Relaxed structures from a DFT study of GaEt3 adsorbed on bare CoSi2(111), ending in a Si-Co-Si trilayer

They can include metastable forms and reference structures, such as a clean host or a free molecule. Learned potentials proposed many of the starting structures, and made any amorphous part.

A slab (C6Co27GaH15Si54), relaxed in vdW-DF2 with the first 27 atoms held:
103
Lattice="11.6053 0 0 -5.8027 10.0505 0 0 0 29.8932" pbc="T T F"
Si 0 0 5.154
Si 3.869 0 5.154
Si 7.737 0 5.154
Si -1.934 3.35 5.154
Si 1.934 3.35 5.154
Si 5.802 3.35 5.154
Si -3.869 6.7 5.154
Si 0 6.7 5.154
Si 3.869 6.7 5.154
Co 0 2.234 5.944
Co 3.869 2.234 5.944
Co 7.737 2.234 5.944
Co -1.934 5.584 5.944
Co 1.934 5.584 5.944
Co 5.802 5.584 5.944
Co -3.869 8.934 5.944
Co 0 8.934 5.944
Co 3.869 8.934 5.944
Si 1.934 1.116 6.733
Si 5.802 1.116 6.733
Si 9.671 1.116 6.733
Si 0 4.466 6.733
Si 3.869 4.466 6.733
Si 7.737 4.466 6.733
Si -1.934 7.817 6.733
Si 1.934 7.817 6.733
Si 5.802 7.817 6.733
Si 0.007 2.231 8.281
Si 3.873 2.23 8.281
Si 7.744 2.229 8.281
Si -1.93 5.58 8.282
Si 1.942 5.579 8.283
Si 5.81 5.582 8.281
Si -3.862 8.93 8.281
Si 0.007 8.933 8.282
Si 3.874 8.931 8.281
Co 1.939 1.112 9.124
Co 5.807 1.116 9.125
Co 9.679 1.113 9.125
Co 0.005 4.464 9.123
Co 3.877 4.463 9.125
Co 7.741 4.462 9.126
Co -1.927 7.814 9.124
Co 1.94 7.813 9.123
Co 5.808 7.816 9.124
Si -1.929 3.346 9.967
Si 1.94 3.347 9.961
Si 5.808 3.347 9.975
Si -3.863 6.697 9.963
Si 0.006 6.697 9.969
Si 3.875 6.697 9.966
Si -5.797 10.047 9.973
Si -1.929 10.048 9.967
Si 1.94 10.048 9.961
Si 1.946 1.109 11.501
Si 5.815 1.114 11.502
Si 9.686 1.109 11.502
Si 0.012 4.459 11.499
Si 3.885 4.459 11.502
Si 7.747 4.457 11.502
Si -1.922 7.812 11.499
Si 1.948 7.81 11.499
Si 5.816 7.812 11.501
Co -1.924 3.342 12.323
Co 1.946 3.344 12.313
Co 5.814 3.344 12.336
Co -3.857 6.694 12.316
Co 0.012 6.695 12.329
Co 3.883 6.695 12.321
Co -5.791 10.045 12.332
Co -1.924 10.047 12.323
Co 1.946 10.045 12.314
Si -1.926 5.578 13.037
Si 1.943 5.583 13.035
Si 0.005 8.931 13.038
Si 0.008 2.233 13.06
Si 3.872 2.231 13.063
Si 7.745 2.228 13.063
Si 5.811 5.583 13.064
Si -3.86 8.928 13.061
Si 3.873 8.931 13.058
H 0.118 4.238 15.624
H -2.09 7.88 15.618
H 2.162 7.984 15.605
H 2.618 4.782 15.945
H -2.863 5.445 15.964
H 0.446 9.87 15.972
Ga 0.07 6.7 16.443
C 0.501 4.709 16.537
C -1.87 7.322 16.536
C 1.579 8.069 16.529
C 1.993 4.369 16.744
H 7.782 0.171 16.768
H 2.167 3.287 16.761
C -2.908 6.2 16.756
H 7.672 6.589 16.771
C 1.129 9.529 16.757
H 2.252 7.746 17.332
H -1.924 8.059 17.347
H -0.103 4.297 17.355
H 2.37 4.776 17.686
H -2.741 5.68 17.703
H 0.604 9.642 17.71

A slab (C6Co27GaH15Si54), relaxed in rev-vdW-DF2 with the first 27 atoms held:
103
Lattice="11.3464 0 0 -5.6732 9.8263 0 0 0 29.2262" pbc="T T F"
Si 0 0 5.039
Si 3.782 0 5.039
Si 7.564 0 5.039
Si -1.891 3.275 5.039
Si 1.891 3.275 5.039
Si 5.673 3.275 5.039
Si -3.782 6.551 5.039
Si 0 6.551 5.039
Si 3.782 6.551 5.039
Co 0 2.184 5.811
Co 3.782 2.184 5.811
Co 7.565 2.184 5.811
Co -1.891 5.459 5.811
Co 1.891 5.459 5.811
Co 5.673 5.459 5.811
Co -3.782 8.735 5.811
Co 0 8.735 5.811
Co 3.782 8.735 5.811
Si 1.891 1.091 6.583
Si 5.673 1.091 6.583
Si 9.455 1.091 6.583
Si 0 4.367 6.583
Si 3.782 4.367 6.583
Si 7.564 4.367 6.583
Si -1.891 7.642 6.583
Si 1.891 7.642 6.583
Si 5.673 7.642 6.583
Si 0.001 2.178 8.085
Si 3.774 2.186 8.102
Si 7.578 2.193 8.106
Si -1.892 5.446 8.099
Si 1.889 5.44 8.109
Si 5.686 5.456 8.104
Si -3.79 8.735 8.102
Si -0.001 8.734 8.103
Si 3.8 8.743 8.108
Co 1.877 1.095 8.903
Co 5.674 1.097 8.916
Co 9.476 1.105 8.912
Co -0.009 4.338 8.913
Co 3.791 4.365 8.916
Co 7.576 4.368 8.935
Co -1.897 7.635 8.922
Co 1.9 7.639 8.915
Co 5.681 7.636 8.925
Si 3.775 0.002 9.646
Si 7.577 0.006 9.645
Si 0.003 6.535 9.628
Si 1.898 3.273 9.707
Si 5.682 3.281 9.723
Si 3.793 6.546 9.721
Si 7.563 6.546 9.743
Si -5.67 9.82 9.726
Si 9.451 3.268 9.759
Si 1.879 1.088 11.206
Si 5.668 1.085 11.244
Si 9.488 1.109 11.22
Si -0.01 4.312 11.218
Si 3.794 4.362 11.226
Si 7.588 4.365 11.246
Si 1.895 7.639 11.249
Si 5.684 7.638 11.237
Si -1.887 7.647 11.251
Co 3.765 0.009 11.928
Co 7.588 0.007 11.922
Co -0.001 6.502 11.891
Co 0.001 0.002 12.048
Co 1.888 3.263 12.018
Co 5.684 3.282 12.043
Co 3.792 6.552 12.04
Co 9.456 3.256 12.141
Co -3.773 6.547 12.072
Si 7.539 2.152 12.641
Si 1.902 5.452 12.63
Si 3.782 2.183 12.676
Si -1.885 5.472 12.699
Si 5.668 5.462 12.73
Si -3.783 8.743 12.697
Si 0.005 8.719 12.699
Si 3.78 8.736 12.687
Si 0.033 2.157 12.751
Ga -1.391 3.561 14.63
C -0.025 8.541 14.613
H -0.857 7.85 14.834
H 0.91 8.012 14.87
H 0.624 5.177 14.952
H 4.543 0.5 15.213
H 6.303 0.732 15.153
C 5.511 0.013 15.407
H 7.58 3.09 15.411
H 8.544 1.611 15.456
H 1.653 2.947 15.483
C 0.098 4.474 15.618
C 8.547 2.676 15.748
C 1.083 3.489 16.254
H -0.404 5.084 16.39
H -0.097 9.637 16.488
H 0.577 2.735 16.878
H 1.811 4.009 16.898
C 8.717 2.836 17.259
H 9.651 2.377 17.615
H 8.739 3.895 17.557
H 7.89 2.36 17.811

A slab (C6Co27GaH15Si54), relaxed in vdW-DF2 with the first 27 atoms held:
103
Lattice="11.6053 0 0 -5.8027 10.0505 0 0 0 29.8932" pbc="T T F"
Si 0 0 5.154
Si 3.869 0 5.154
Si 7.737 0 5.154
Si -1.934 3.35 5.154
Si 1.934 3.35 5.154
Si 5.802 3.35 5.154
Si -3.869 6.7 5.154
Si 0 6.7 5.154
Si 3.869 6.7 5.154
Co 0 2.234 5.944
Co 3.869 2.234 5.944
Co 7.737 2.234 5.944
Co -1.934 5.584 5.944
Co 1.934 5.584 5.944
Co 5.802 5.584 5.944
Co -3.869 8.934 5.944
Co 0 8.934 5.944
Co 3.869 8.934 5.944
Si 1.934 1.116 6.733
Si 5.802 1.116 6.733
Si 9.671 1.116 6.733
Si 0 4.466 6.733
Si 3.869 4.466 6.733
Si 7.737 4.466 6.733
Si -1.934 7.817 6.733
Si 1.934 7.817 6.733
Si 5.802 7.817 6.733
Si 0.007 2.225 8.253
Si 3.853 2.233 8.283
Si 7.759 2.241 8.287
Si -1.927 5.568 8.278
Si 1.927 5.555 8.292
Si 5.817 5.578 8.289
Si -3.876 8.939 8.283
Si 0.001 8.934 8.29
Si 3.891 8.95 8.29
Co 1.915 1.122 9.109
Co 5.803 1.128 9.122
Co 9.702 1.137 9.12
Co -0.01 4.425 9.125
Co 3.874 4.459 9.126
Co -1.941 7.811 9.128
Co 1.951 7.81 9.117
Co 5.81 7.815 9.132
Co 7.757 4.465 9.15
Si 7.753 0.006 9.844
Si 0.005 6.684 9.827
Si 3.86 0.005 9.858
Si 3.885 6.691 9.949
Si 1.94 3.343 9.956
Si 9.671 3.339 10.015
Si 5.811 3.361 9.956
Si 7.733 6.695 9.97
Si -5.798 10.046 9.973
Si 1.924 1.109 11.469
Si 5.802 1.115 11.52
Si 9.712 1.137 11.486
Si -0.012 4.393 11.491
Si 3.88 4.452 11.498
Si 7.778 4.458 11.521
Si -1.926 7.827 11.525
Si 1.946 7.801 11.526
Si 5.818 7.815 11.504
Co 0.001 6.636 12.13
Co 3.858 0.012 12.184
Co 7.768 0 12.161
Co 0.005 0.005 12.345
Co 1.927 3.325 12.321
Co 5.825 3.357 12.322
Co -3.855 6.696 12.339
Co 3.885 6.696 12.312
Co 9.682 3.314 12.467
Si 7.714 2.184 12.949
Si 1.956 5.573 12.942
Si 3.876 2.237 13.002
Si -1.927 5.611 12.996
Si 5.797 5.589 13.039
Si -3.867 8.939 13.011
Si 0.015 8.909 12.973
Si 3.868 8.926 12.999
Si 0.026 2.205 13.092
C 0.002 8.724 14.908
Ga -1.606 3.9 15.065
H -0.898 8.145 15.146
H 0.862 8.091 15.154
H 0.788 4.938 15.432
H 4.982 0.613 15.522
H 6.748 0.551 15.533
H 7.474 3.616 15.642
C 0.04 10.025 15.736
C 0.061 4.477 16.102
H 1.112 2.555 16.207
C 8.381 3.394 16.211
H 8.418 2.307 16.341
H -0.291 5.256 16.787
H 0.025 9.793 16.805
C 0.702 3.31 16.884
H -0.02 2.809 17.537
H 1.523 3.662 17.517
H 8.326 5.201 17.453
C 8.371 4.115 17.575
H 7.502 3.819 18.173
H 9.264 3.886 18.162
